Relaxed surfaces of NiCa2N2 (I4/mmm)

Miller indices refer to the conventional cell with roughly a = 3.6 Å, c = 12.4 Å. A slab's termination, or an adsorbate's site, needn't be the most stable one. Unless it was free, the lattice is the bulk crystal's, which may come from another functional.

A (110) slab (12 Ca, 12 N and 6 Ni atoms), relaxed in r2SCAN:
30
Lattice="5.0316 0 0 -2.5158 6.0346 0 0 0 27.5976" pbc="T T F"
Ni 2.516 0 7.467
N 2.516 1.742 7.559
Ca 0 1.9 7.563
Ca 2.516 4.135 7.563
N 0 4.293 7.559
Ni 0 0 10.025
N 0 1.746 10.011
Ca 2.516 1.82 10.029
Ca 0 4.214 10.029
N 2.516 4.289 10.011
Ni 2.516 0 12.548
N 2.516 1.743 12.546
Ca 0 1.841 12.538
Ca 2.516 4.194 12.538
N 0 4.292 12.546
Ni 0 0 15.05
N 0 1.743 15.052
Ca 2.516 1.841 15.06
Ca 0 4.194 15.06
N 2.516 4.292 15.052
Ni 2.516 0 17.572
N 2.516 1.746 17.587
Ca 0 1.82 17.569
Ca 2.516 4.214 17.569
N 0 4.289 17.587
N 0 1.742 20.038
Ca 2.516 1.9 20.035
Ca 0 4.135 20.035
N 2.516 4.293 20.038
Ni 0 0 20.13
